Relaxed surfaces of AgC6O2N2H5S (P21/c)

Miller indices refer to the conventional cell with roughly a = 10.1 Å, b = 10.7 Å, c = 6.9 Å, beta = 99.2°. A slab's termination, or an adsorbate's site, needn't be the most stable one. Unless it was free, the lattice is the bulk crystal's, which may come from another functional.

A (001) slab (8 Ag, 48 C, 40 H, 16 N, 16 O and 8 S atoms), relaxed in r2SCAN+rVV10:
136
Lattice="9.9275 0 0 0 10.6783 0 0 0 27.0417" pbc="T T F"
H 9.341 2.687 7.316
H 6.292 9.632 7.255
C 8.268 2.704 7.458
N 7.675 3.889 7.547
C 7.531 1.522 7.602
S 8.415 10.673 7.562
C 6.343 3.912 7.74
N 6.216 1.531 7.778
C 5.626 2.73 7.836
H 5.885 4.89 7.835
O 8.823 7.889 7.796
H 4.553 2.72 8.003
C 7.596 8.086 8.014
C 7.086 9.52 7.992
H 2.733 4.362 8.268
Ag 8.854 5.642 8.329
O 6.743 7.21 8.267
H 4.784 8.129 8.775
C 3.727 8.113 9.024
H 6.676 9.782 8.971
O 2.642 1.811 9.113
H 3.416 10.263 9.054
N 3.181 6.897 9.162
C 2.989 9.275 9.185
Ag 0.317 0.293 9.305
C 1.821 2.718 9.33
C 2.348 4.147 9.266
C 1.893 6.864 9.479
N 1.686 9.218 9.509
O 0.585 2.555 9.582
S 1.044 5.329 9.669
C 1.133 8.022 9.674
H 0.084 7.976 9.94
H 3.162 4.281 9.979
H 5.6 6.383 10.516
H 8.674 2.7 10.632
C 7.604 2.648 10.8
N 7.038 1.448 10.874
S 7.697 5.338 10.935
C 6.83 3.803 10.968
O 8.155 8.108 11.022
C 5.712 1.385 11.083
H 5.275 0.396 11.159
C 4.966 2.546 11.215
N 5.518 3.763 11.163
C 6.912 7.943 11.216
C 6.375 6.52 11.271
H 3.898 2.516 11.396
O 6.079 8.854 11.385
Ag 8.33 10.37 11.412
H 2.174 0.982 11.526
H 5.955 6.318 12.26
H 4.237 7.885 12.259
O 2.081 3.516 12.402
C 1.771 1.186 12.521
Ag 9.709 5.038 12.461
H 2.871 5.754 12.518
C 3.174 7.905 12.471
C 1.247 2.612 12.592
C 2.435 6.742 12.617
N 2.619 9.12 12.555
O 0.011 2.782 12.828
C 1.315 9.152 12.796
S 0.45 0.01 12.882
N 1.117 6.798 12.87
C 0.55 7.995 12.975
H 9.413 8.04 13.179
H 2.562 1.036 13.258
H 4.992 9.642 13.784
H 8.069 2.638 13.863
C 7.005 2.683 14.067
C 6.24 1.526 14.246
N 6.438 3.881 14.172
O 7.543 7.896 14.213
S 7.105 10.669 14.159
C 5.12 3.936 14.425
C 6.307 8.066 14.45
N 4.935 1.559 14.487
H 4.683 4.924 14.524
C 5.783 9.493 14.52
C 4.38 2.773 14.57
Ag 7.773 5.641 14.581
O 5.474 7.162 14.64
H 3.318 2.793 14.783
H 1.6 4.36 14.781
H 5.381 9.696 15.516
Ag 9.152 0.308 15.63
H 3.656 8.162 15.646
O 1.476 1.825 15.657
C 0.643 2.735 15.826
C 1.18 4.158 15.77
C 2.589 8.133 15.827
N 2.036 6.915 15.879
H 2.28 10.282 15.882
O 9.327 2.571 16.019
C 1.842 9.293 15.959
S 9.785 5.34 16.106
C 0.724 6.876 16.074
C 9.878 8.03 16.242
N 0.516 9.231 16.168
H 8.808 7.979 16.41
H 1.954 4.295 16.526
H 7.471 2.703 17.102
H 4.392 6.397 17.062
C 6.421 2.657 17.368
S 6.511 5.349 17.373
N 5.868 1.461 17.532
O 6.97 8.123 17.459
C 5.661 3.815 17.563
C 5.733 7.96 17.712
Ag 7.238 10.385 17.737
C 5.207 6.532 17.776
C 4.565 1.403 17.857
N 4.373 3.781 17.879
O 4.913 8.867 17.929
H 4.139 0.415 17.988
C 3.828 2.566 18.017
H 0.878 0.896 18.071
H 2.771 2.549 18.266
Ag 8.628 5.036 18.713
O 0.812 3.468 18.775
H 4.822 6.316 18.774
C 0.469 1.158 19.049
C 9.886 2.592 19.028
H 3.002 7.958 19.038
O 8.659 2.789 19.246
H 1.67 5.788 19.207
C 1.929 7.948 19.205
C 1.212 6.767 19.302
N 1.339 9.147 19.264
C 0.023 9.156 19.44
S 9.067 0.006 19.48
N 9.807 6.79 19.495
C 9.215 7.974 19.584
H 8.141 7.991 19.726
H 1.263 1.046 19.787

A (100) slab (8 Ag, 48 C, 40 H, 16 N, 16 O and 8 S atoms), relaxed in r2SCAN+rVV10:
136
Lattice="6.7379 0 0 0 10.6783 0 0 0 34.3871" pbc="T T F"
H 0.318 7.87 7.233
H 3.687 8.148 7.233
C 6.719 7.936 8.262
C 3.351 8.082 8.262
H 6.629 5.789 8.606
H 3.26 10.228 8.606
H 5.899 1.162 8.717
H 2.53 4.177 8.717
N 3.203 6.852 8.767
N 6.572 9.165 8.767
C 6.476 6.789 8.996
C 3.107 9.229 8.996
H 0.823 1.086 9.347
H 4.192 4.253 9.347
O 3.343 1.716 9.38
O 6.712 3.624 9.38
C 6.519 1.284 9.604
C 3.15 4.055 9.604
C 2.787 6.786 10.026
C 6.156 9.232 10.026
C 2.998 2.636 10.137
C 6.367 2.703 10.137
N 6.036 6.877 10.264
N 2.667 9.14 10.264
S 5.949 0.098 10.845
S 2.58 5.241 10.845
C 2.487 7.931 10.78
C 5.856 8.086 10.78
O 2.53 2.493 11.312
O 5.899 2.846 11.312
Ag 2.875 0.243 11.623
Ag 6.244 5.097 11.623
H 2.118 7.864 11.798
H 5.487 8.153 11.798
H 4.536 2.593 12.9
H 1.167 2.746 12.9
Ag 3.753 5.601 13.076
Ag 0.384 10.417 13.076
O 4.103 7.848 13.382
O 0.735 8.17 13.382
S 0.725 5.393 13.817
S 4.094 10.625 13.817
C 4.151 2.642 13.913
C 0.783 2.698 13.913
N 0.581 1.498 14.448
N 3.95 3.841 14.448
C 0.266 7.992 14.549
C 3.635 8.026 14.549
C 3.849 1.487 14.643
C 0.48 3.853 14.643
C 0.102 6.561 15.044
C 3.471 9.457 15.044
H 5.785 6.352 15.24
H 2.416 9.665 15.24
O 3.285 7.126 15.334
O 6.654 8.891 15.334
C 0.108 1.436 15.704
C 3.477 3.903 15.704
N 3.391 1.526 15.888
N 0.022 3.813 15.888
H 0.666 6.411 15.966
H 4.035 9.606 15.966
H 6.672 0.446 16.113
H 3.303 4.893 16.113
C 6.58 2.596 16.414
C 3.211 2.743 16.414
H 5.413 7.91 16.963
H 2.044 8.108 16.963
H 6.187 2.571 17.424
H 2.818 2.769 17.424
C 5.02 7.935 17.973
C 1.652 8.082 17.973
H 4.928 5.785 18.274
H 1.56 10.232 18.274
H 4.196 1.072 18.421
H 0.828 4.267 18.421
N 1.472 6.865 18.499
N 4.841 9.152 18.499
C 4.755 6.775 18.683
C 1.386 9.242 18.683
H 5.815 1.013 19.147
O 1.577 1.787 19.053
O 4.946 3.552 19.053
H 2.446 4.326 19.147
C 4.76 1.221 19.343
C 1.391 4.118 19.343
C 1.014 6.826 19.744
C 4.382 9.192 19.744
C 1.227 2.687 19.838
C 4.596 2.652 19.838
N 4.282 6.837 19.939
N 0.913 9.18 19.939
C 0.711 7.981 20.474
C 4.08 8.037 20.474
S 4.138 0.054 20.57
S 0.769 5.286 20.57
O 0.759 2.509 21.006
O 4.128 2.831 21.006
Ag 1.11 0.262 21.311
Ag 4.479 5.078 21.311
H 0.327 7.932 21.487
H 3.696 8.086 21.487
H 2.745 2.525 22.589
H 6.114 2.814 22.589
Ag 1.988 5.582 22.764
Ag 5.357 10.436 22.764
O 2.332 7.833 23.075
O 5.701 8.185 23.075
S 5.652 5.437 23.542
S 2.283 10.581 23.542
C 2.376 2.592 23.607
C 5.744 2.747 23.607
N 5.565 1.538 24.123
N 2.196 3.801 24.123
C 1.865 7.975 24.25
C 5.234 8.042 24.25
C 2.075 1.447 24.361
C 5.444 3.893 24.361
C 5.081 6.623 24.783
C 1.712 9.394 24.783
H 4.039 6.425 25.04
O 1.519 7.055 25.007
O 4.888 8.963 25.007
H 0.67 9.593 25.04
C 5.125 1.449 25.391
C 1.756 3.89 25.391
N 1.659 1.513 25.62
N 5.028 3.826 25.62
H 5.702 6.501 25.67
H 2.333 9.516 25.67
H 4.972 0.45 25.781
H 1.603 4.889 25.781
C 4.881 2.597 26.125
C 1.512 2.743 26.125
H 4.544 2.531 27.154
H 1.175 2.808 27.154

A (10-1) slab (8 Ag, 48 C, 40 H, 16 N, 16 O and 8 S atoms), relaxed in r2SCAN+rVV10:
136
Lattice="10.6783 0 0 0 10.9726 0 0 0 28.8612" pbc="T T F"
H 8.181 6.068 7.081
C 8.121 6.754 7.918
H 4.294 7.875 7.904
H 10.268 7.011 8.159
N 6.892 7.082 8.337
C 9.27 7.255 8.503
O 1.737 7.595 8.67
C 4.083 7.646 8.947
H 2.707 0.251 9.118
H 4.176 6.571 9.096
C 2.67 8.086 9.319
C 6.832 7.915 9.368
N 9.186 8.093 9.553
O 7.916 0.374 9.859
S 0.024 0.86 9.887
C 2.735 1.016 9.884
C 7.98 8.414 10
S 5.29 8.471 10.016
Ag 5.676 0.005 10.229
Ag 0.275 9.325 10.188
N 3.926 1.422 10.309
H 7.775 4.254 10.257
O 2.551 8.932 10.265
C 1.562 1.52 10.456
C 8.12 1.237 10.758
H 1.006 6.423 10.788
H 7.916 9.085 10.85
H 9.686 2.721 10.989
C 7.844 5.021 11.02
C 9.559 1.639 11.056
C 3.962 2.355 11.278
H 5.698 5.27 11.265
N 1.584 2.446 11.408
N 9.071 5.41 11.385
O 7.246 1.793 11.456
H 4.944 2.653 11.63
C 6.695 5.554 11.58
O 3.524 5.962 11.609
C 2.789 2.864 11.808
C 1.185 6.142 11.828
H 1.034 5.067 11.933
H 9.818 1.335 12.074
C 2.604 6.52 12.231
H 2.679 9.707 12.188
C 9.13 6.334 12.338
H 2.798 3.605 12.6
N 6.777 6.479 12.551
O 8.095 9.903 12.808
C 7.985 6.861 12.949
S 10.672 6.977 12.904
Ag 5.009 7.803 13.008
Ag 10.355 9.5 13.026
S 5.321 10.326 13
C 2.629 10.467 12.959
H 8.18 2.715 13.226
O 2.751 7.379 13.156
N 1.427 10.871 13.362
C 3.782 0.025 13.547
H 4.385 4.93 13.74
H 8.05 7.601 13.739
C 7.926 10.768 13.721
H 6.362 1.265 13.965
C 8.153 3.47 14.003
C 6.5 0.189 14.084
H 10.302 3.709 14.212
C 1.366 0.841 14.317
O 8.833 0.348 14.371
N 6.935 3.879 14.379
N 3.743 0.965 14.482
C 9.312 4.004 14.544
O 1.846 4.497 14.49
H 0.376 1.136 14.65
C 4.178 4.655 14.777
C 2.526 1.375 14.858
H 4.317 3.58 14.896
C 2.753 5.049 15.14
H 2.628 8.216 15.122
H 6.294 10.887 15.122
C 6.896 4.82 15.314
N 9.251 4.946 15.499
H 2.498 2.13 15.635
O 7.927 8.438 15.705
Ag 0.323 6.317 15.835
C 8.05 5.35 15.902
S 5.357 5.491 15.861
Ag 5.669 8.014 15.853
C 2.694 8.957 15.912
S 0.006 8.841 15.957
O 2.583 5.914 16.053
H 7.881 1.24 16.262
N 3.902 9.338 16.31
C 1.549 9.483 16.523
C 8.074 9.297 16.63
H 8 6.111 16.673
H 0.86 3.51 16.788
H 9.645 10.75 16.929
C 9.493 9.675 17.033
C 7.89 1.98 17.053
H 5.735 2.192 17.231
O 7.154 9.856 17.252
C 3.983 10.263 17.281
O 3.432 3.052 17.405
N 9.095 2.399 17.453
N 1.608 10.407 17.477
C 6.716 2.49 17.584
H 4.98 10.547 17.597
C 1.119 3.206 17.806
C 2.834 10.796 17.841
H 0.993 2.124 17.872
H 2.762 6.732 18.011
C 2.558 3.607 18.104
H 9.672 9.394 18.073
C 9.117 3.324 18.405
H 2.903 0.591 18.604
N 6.752 3.422 18.552
Ag 5.002 4.84 18.632
O 8.127 6.885 18.596
Ag 10.404 6.492 18.673
S 5.388 7.346 18.845
C 2.698 7.403 18.861
C 7.943 3.829 18.977
S 10.654 3.984 18.975
O 2.762 4.47 19.002
N 1.492 7.724 19.309
C 8.009 7.731 19.542
C 3.846 7.902 19.493
H 7.972 4.594 19.743
H 6.503 9.246 19.765
C 6.595 8.171 19.914
O 8.942 8.222 20.191
C 1.408 8.562 20.358
N 3.786 8.735 20.524
H 0.411 8.807 20.702
C 2.558 9.063 20.943
H 6.384 7.942 20.958
H 2.497 9.749 21.78

A (010) slab (8 Ag, 48 C, 40 H, 16 N, 16 O and 8 S atoms), relaxed in r2SCAN+rVV10 with the first 98 atoms held:
136
Lattice="6.7379 0 0 -1.7481 9.7724 0 0 0 40.2472" pbc="T T F"
H 3.3 5.985 12.539
H 4.149 2.917 13.113
H 5.772 3.631 13.165
C 5.203 2.714 13.315
C 3.132 6.394 13.528
C -0.593 7.458 13.624
N 2.675 7.655 13.591
N -0.151 6.208 13.666
O 1.654 3.004 13.924
O 2.461 1.049 14.649
C 5.368 2.218 14.745
H 3.763 4.665 14.659
C 3.388 5.68 14.687
H -1.262 9.206 14.728
C 1.999 2.218 14.824
C -0.889 8.19 14.778
C 2.48 8.19 14.79
H 2.107 9.206 14.84
O 5.83 1.049 14.92
H 0.394 4.665 14.91
C 0.019 5.68 14.882
O 5.023 3.004 15.644
N 3.218 6.208 15.903
C 2.776 7.458 15.945
C -0.237 6.394 16.041
N -0.694 7.655 15.978
C 1.834 2.714 16.254
H 2.403 3.631 16.404
H 0.781 2.917 16.456
H -0.069 5.985 17.03
Ag 5.486 0.737 17.17
S 2.443 1.484 17.425
S 2.547 8.288 17.483
Ag -0.496 9.035 17.738
H 5.059 3.788 17.878
H 2.587 6.141 18.504
H 4.209 6.855 18.452
C 3.156 7.058 18.654
N 5.684 2.117 18.93
C 5.227 3.379 18.867
C 2.214 2.315 18.963
N 1.771 3.564 19.005
O -0.033 6.768 19.264
C 4.971 4.092 20.026
H 4.596 5.107 19.998
O -0.84 8.723 19.988
H 2.882 0.566 20.068
C 2.51 1.582 20.118
C 5.879 1.582 20.13
C 2.991 7.554 20.084
H 6.251 0.566 20.18
C 1.602 4.092 20.221
H 1.227 5.107 20.249
C -0.378 7.554 20.163
O 2.529 8.723 20.259
O 3.336 6.768 20.984
N 5.14 3.564 21.242
N 2.315 2.117 21.317
C 5.583 2.315 21.284
C 1.858 3.379 21.38
C -0.213 7.058 21.593
H -0.782 6.141 21.743
H 0.84 6.855 21.795
H 1.69 3.788 22.369
Ag 2.873 9.035 22.509
S 5.812 1.484 22.822
S -0.822 8.288 22.764
Ag 2.117 0.737 23.077
H 3.3 5.985 23.217
H 4.149 2.917 23.791
H 5.772 3.631 23.843
C 5.203 2.714 23.993
C 3.132 6.394 24.206
N -0.151 6.208 24.344
C -0.593 7.458 24.303
N 2.675 7.655 24.269
O 1.654 3.004 24.603
O 2.461 1.049 25.328
H 3.763 4.665 25.337
C 5.368 2.218 25.423
C 3.388 5.68 25.365
H -1.262 9.206 25.407
C 1.999 2.218 25.502
C -0.889 8.19 25.457
C 2.48 8.19 25.469
H 2.107 9.206 25.519
O 5.83 1.049 25.598
H 0.394 4.665 25.589
C 0.019 5.68 25.56
O 5.023 3.004 26.323
N 3.218 6.208 26.582
C 2.776 7.458 26.623
C -0.237 6.394 26.719
N -0.694 7.655 26.656
C 1.834 2.714 26.932
H 0.781 2.917 27.135
H 2.403 3.631 27.083
H -0.069 5.985 27.708
H 3.247 3.939 7.651
N 4.35 2.323 8.322
C 3.744 3.5 8.509
H 5.416 0.811 9.243
C 4.95 1.784 9.371
C 3.743 4.139 9.74
H 3.239 5.09 9.891
H -0.631 7.292 9.954
O 2.29 7.178 10.369
C 4.96 2.438 10.608
C 1.338 7.933 10.592
O 1.395 9.212 10.628
N 4.368 3.607 10.797
C -0.025 7.285 10.862
H 0.079 6.262 11.223
S 5.831 1.677 11.974
S -0.975 8.228 12.079
Ag 3.274 9.195 12.089
Ag 2.295 0.599 12.47
Ag 5.664 0.599 27.777
S 2.394 8.228 28.168
Ag -0.095 9.195 28.158
S 2.462 1.677 28.273
H 3.448 6.262 29.024
C 3.344 7.285 29.385
N 0.999 3.607 29.45
C 1.591 2.438 29.639
O 4.764 9.212 29.619
C 4.707 7.933 29.655
O -1.079 7.178 29.878
H 2.738 7.292 30.293
H -0.13 5.09 30.356
C 0.374 4.139 30.508
C 1.581 1.784 30.877
H 2.047 0.811 31.004
C 0.375 3.5 31.739
N 0.981 2.323 31.925
H -0.122 3.939 32.596

A (100) slab (12 Ag, 72 C, 60 H, 24 N, 24 O and 12 S atoms), relaxed in r2SCAN+rVV10 with the first 76 atoms held:
204
Lattice="6.7379 0 0 0 10.6783 0 0 0 44.1596" pbc="T T F"
C 6.592 2.572 16.399
C 3.223 2.767 16.399
H 5.384 7.883 16.972
H 2.015 8.135 16.972
H 6.217 2.544 17.415
H 2.848 2.795 17.415
C 5.009 7.911 17.988
C 1.64 8.106 17.988
H 4.921 5.763 18.292
H 1.552 10.254 18.292
H 4.208 1.05 18.449
H 0.839 4.289 18.449
N 1.47 6.89 18.515
N 4.839 9.128 18.515
C 4.752 6.752 18.701
C 1.383 9.265 18.701
O 1.588 1.81 19.076
O 4.957 3.53 19.076
H 5.83 0.998 19.163
H 2.461 4.341 19.163
C 4.777 1.2 19.366
C 1.408 4.139 19.366
C 1.028 6.849 19.765
C 4.397 9.169 19.765
C 4.612 2.63 19.862
C 1.243 2.709 19.862
N 4.296 6.815 19.963
N 0.927 9.202 19.963
C 0.732 8.003 20.498
C 4.101 8.015 20.498
S 4.167 0.029 20.595
S 0.799 5.31 20.595
O 0.781 2.534 21.031
O 4.15 2.805 21.031
Ag 1.125 0.284 21.343
Ag 4.494 5.055 21.343
H 0.359 7.953 21.513
H 3.728 8.065 21.513
H 2.755 2.614 22.646
H 6.124 2.726 22.646
Ag 1.99 5.623 22.817
Ag 5.359 10.394 22.817
O 2.334 7.874 23.129
O 5.702 8.144 23.129
S 5.685 5.368 23.564
S 2.316 10.649 23.564
C 2.383 2.664 23.662
C 5.752 2.676 23.662
N 5.557 1.476 24.197
N 2.188 3.863 24.197
C 1.871 8.048 24.298
C 5.24 7.969 24.298
C 2.087 1.509 24.395
C 5.456 3.83 24.395
C 5.075 6.539 24.794
C 1.706 9.478 24.794
H 4.022 6.337 24.997
H 0.653 9.681 24.997
O 1.526 7.149 25.084
O 4.895 8.869 25.084
C 5.1 1.413 25.458
C 1.731 3.926 25.458
N 1.644 1.551 25.644
N 5.013 3.788 25.644
H 5.644 6.389 25.711
H 2.276 9.629 25.711
H 4.932 0.424 25.867
H 1.563 4.915 25.867
C 4.844 2.572 26.172
C 1.475 2.767 26.172
H 3.636 7.883 26.745
H 0.267 8.135 26.745
H 4.469 2.544 27.187
H 1.1 2.795 27.187
C 3.261 7.911 27.76
C 6.629 8.106 27.76
H 0.331 7.86 7.22
H 3.7 8.157 7.22
C 6.73 7.926 8.248
C 3.361 8.092 8.248
H 6.637 5.779 8.591
H 3.268 10.239 8.591
H 5.913 1.151 8.701
H 2.544 4.188 8.701
N 3.212 6.862 8.754
N 6.581 9.155 8.754
C 6.484 6.779 8.981
C 3.115 9.239 8.981
H 0.835 1.076 9.338
H 4.204 4.263 9.338
O 3.353 1.725 9.364
O 6.722 3.614 9.364
C 6.53 1.274 9.59
C 3.161 4.065 9.59
C 2.793 6.796 10.011
C 6.162 9.222 10.011
C 3.007 2.645 10.121
C 6.376 2.694 10.121
N 6.043 6.867 10.249
N 2.674 9.15 10.249
S 5.954 0.088 10.831
S 2.585 5.251 10.831
C 2.493 7.941 10.765
C 5.862 8.076 10.765
O 2.539 2.502 11.296
O 5.908 2.837 11.296
Ag 2.885 0.251 11.608
Ag 6.253 5.088 11.608
H 2.126 7.875 11.783
H 5.494 8.143 11.783
H 4.536 2.605 12.882
H 1.167 2.734 12.882
Ag 3.766 5.619 13.057
Ag 0.397 10.399 13.057
O 4.1 7.862 13.374
O 0.731 8.155 13.374
S 0.727 5.378 13.808
S 4.096 10.639 13.808
C 0.785 2.683 13.896
C 4.154 2.656 13.896
N 0.585 1.482 14.428
N 3.954 3.858 14.428
C 0.265 7.977 14.542
C 3.634 8.041 14.542
C 3.852 1.504 14.631
C 0.483 3.835 14.631
C 0.106 6.545 15.037
C 3.475 9.472 15.037
H 5.789 6.336 15.236
H 2.421 9.681 15.236
O 3.282 7.142 15.327
O 6.651 8.875 15.327
C 0.117 1.414 15.686
C 3.486 3.925 15.686
N 3.398 1.548 15.877
N 0.029 3.791 15.877
H 0.673 6.398 15.958
H 4.042 9.62 15.958
H 6.685 0.423 16.092
H 3.316 4.916 16.092
H 3.167 5.762 28.068
H 6.536 10.255 28.068
H 2.441 1.059 28.201
H 5.81 4.281 28.201
N 6.454 6.887 28.283
N 3.085 9.13 28.283
C 2.997 6.753 28.474
C 6.366 9.264 28.474
O 6.571 1.803 28.832
O 3.202 3.536 28.832
H 4.063 0.997 28.923
H 0.694 4.342 28.923
C 3.008 1.206 29.122
C 6.377 4.133 29.122
C 6 6.843 29.529
C 2.631 9.175 29.529
C 2.85 2.638 29.617
C 6.218 2.701 29.617
N 2.529 6.821 29.732
N 5.898 9.197 29.732
C 2.33 8.022 30.264
C 5.699 7.995 30.264
S 2.388 0.039 30.351
S 5.757 5.3 30.351
O 5.752 2.523 30.786
O 2.383 2.816 30.786
Ag 6.086 0.279 31.103
Ag 2.717 5.06 31.103
H 5.316 7.944 31.277
H 1.947 8.073 31.277
H 0.989 2.535 32.376
H 4.358 2.804 32.376
Ag 0.23 5.59 32.552
Ag 3.599 10.427 32.552
O 0.576 7.841 32.864
O 3.945 8.177 32.864
S 3.898 5.428 33.329
S 0.529 10.59 33.329
C 0.621 2.602 33.395
C 3.99 2.737 33.395
N 3.81 1.528 33.91
N 0.441 3.811 33.91
C 0.108 7.984 34.039
C 3.477 8.033 34.039
C 0.321 1.456 34.148
C 3.69 3.883 34.148
C 3.323 6.613 34.569
C 6.692 9.404 34.569
H 2.279 6.415 34.822
O 6.499 7.064 34.796
O 3.13 8.953 34.796
H 5.648 9.602 34.822
C 3.368 1.439 35.179
C -0.001 3.9 35.179
N 6.64 1.523 35.406
N 3.271 3.816 35.406
H 3.939 6.491 35.459
H 0.57 9.527 35.459
H 3.216 0.44 35.568
H 6.585 4.899 35.568
C 3.123 2.587 35.911
C 6.492 2.753 35.911
H 2.783 2.521 36.94
H 6.152 2.818 36.94
